Relaxed crystal structures

Sr2Ni2Cu15 (R-3m), relaxed in r2SCAN:
{"group": "R-3m", "cell": {"a": 8.588, "c": 12.392}, "sites": [["Sr", "6c", 0, 0, 0.3411], ["Ni", "6c", 0, 0, 0.0944], ["Cu", "9d", 0.5, 0, 0.5], ["Cu", "18f", 0.284, 0, 0], ["Cu", "18h", 0.162, 0.838, 0.177]]}

Y2Ni2Cu15 (R-3m), relaxed in r2SCAN:
{"group": "R-3m", "cell": {"a": 8.434, "c": 12.235}, "sites": [["Y", "6c", 0, 0, 0.3355], ["Ni", "6c", 0, 0, 0.0979], ["Cu", "9d", 0.5, 0, 0.5], ["Cu", "18f", 0.291, 0, 0], ["Cu", "18h", 0.1661, 0.8339, 0.18]]}

La5Ni2Cu5 (Cmcm), relaxed in r2SCAN:
{"group": "Cmcm", "cell": {"a": 3.93, "b": 65.569, "c": 4.152}, "sites": [["La", "4c", 0, 0.029, 0.25], ["La", "4c", 0, 0.9186, 0.25], ["La", "4c", 0, 0.6217, 0.25], ["La", "4c", 0, 0.3264, 0.25], ["La", "4c", 0, 0.7298, 0.25], ["Cu", "4c", 0, 0.4903, 0.25], ["Cu", "4c", 0, 0.4527, 0.25], ["Ni", "4c", 0, 0.5701, 0.25], ["Ni", "4c", 0, 0.8671, 0.25], ["Cu", "4c", 0, 0.1558, 0.25], ["Cu", "4c", 0, 0.1934, 0.25], ["Cu", "4c", 0, 0.7859, 0.25]]}

La3Ni2Cu3 (Cmcm), relaxed in r2SCAN:
{"group": "Cmcm", "cell": {"a": 3.889, "b": 41.279, "c": 4.164}, "sites": [["La", "4c", 0, 0.0468, 0.25], ["La", "4c", 0, 0.8602, 0.25], ["La", "4c", 0, 0.2181, 0.25], ["Cu", "4c", 0, 0.4841, 0.25], ["Cu", "4c", 0, 0.4236, 0.25], ["Cu", "4c", 0, 0.6081, 0.25], ["Ni", "4c", 0, 0.6672, 0.25], ["Ni", "4c", 0, 0.2993, 0.25]]}

Y2Ni2Cu15 (C2/m), relaxed in r2SCAN:
{"group": "C2/m", "cell": {"a": 9.574, "b": 8.393, "c": 6.342, "beta": 99.34}, "sites": [["Y", "4i", 0.3399, 0, 0.1657], ["Cu", "4i", 0.1005, 0, 0.4069], ["Cu", "2a", 0, 0, 0], ["Ni", "4f", 0.25, 0.25, 0.5], ["Cu", "4h", 0, 0.2905, 0.5], ["Cu", "4i", 0.3454, 0, 0.6512], ["Cu", "8j", 0.0955, 0.2495, 0.1564], ["Cu", "8j", 0.1488, 0.1472, 0.7945]]}
